Relaxed crystal structures

Fe3Cr3O8 (Pmma), relaxed in r2SCAN+U:
{"group": "Pmma", "cell": {"a": 5.904, "b": 5.911, "c": 8.555}, "sites": [["Fe", "2e", 0.25, 0, 0.3773], ["Fe", "2f", 0.25, 0.5, 0.1264], ["Fe", "2a", 0, 0, 0], ["Cr", "2d", 0, 0.5, 0.5], ["Cr", "4k", 0.25, 0.2507, 0.7487], ["O", "4i", 0.4776, 0, 0.7621], ["O", "4j", 0.9769, 0.5, 0.2668], ["O", "4k", 0.25, 0.2737, 0.516], ["O", "4k", 0.25, 0.2331, 0.9833]]}

Fe9Cr3O16 (C2/m), relaxed in r2SCAN+U:
{"group": "C2/m", "cell": {"a": 10.469, "b": 5.927, "c": 10.434, "beta": 110.76}, "sites": [["Fe", "2a", 0, 0, 0], ["Fe", "4e", 0.25, 0.25, 0], ["Fe", "4i", 0.0614, 0, 0.6851], ["Fe", "4i", 0.2507, 0, 0.2515], ["Fe", "4i", 0.4374, 0, 0.811], ["Cr", "2d", 0, 0.5, 0.5], ["Cr", "4f", 0.25, 0.25, 0.5], ["O", "4i", 0.1267, 0, 0.8909], ["O", "4i", 0.1436, 0, 0.3803], ["O", "4i", 0.3598, 0, 0.1239], ["O", "4i", 0.3713, 0, 0.6046], ["O", "8j", 0.1314, 0.2703, 0.6144], ["O", "8j", 0.1332, 0.2313, 0.1189]]}

Fe3Cr3O8 (P-42m), relaxed in r2SCAN+U:
{"group": "P-42m", "cell": {"a": 8.374, "c": 8.519}, "sites": [["Fe", "1a", 0, 0, 0], ["Fe", "1d", 0.5, 0.5, 0], ["Fe", "2f", 0.5, 0, 0.5], ["Fe", "4n", 0.2493, 0.2493, 0.2483], ["Fe", "4n", 0.6256, 0.6256, 0.6268], ["Cr", "4n", 0.1244, 0.1244, 0.6251], ["Cr", "8o", 0.6257, 0.124, 0.1241], ["O", "4n", 0.3834, 0.3834, 0.3877], ["O", "4n", 0.887, 0.887, 0.3904], ["O", "8o", 0.3869, 0.8872, 0.8905], ["O", "4n", 0.8637, 0.8637, 0.8599], ["O", "4n", 0.3617, 0.3617, 0.865], ["O", "8o", 0.8665, 0.3629, 0.3587]]}
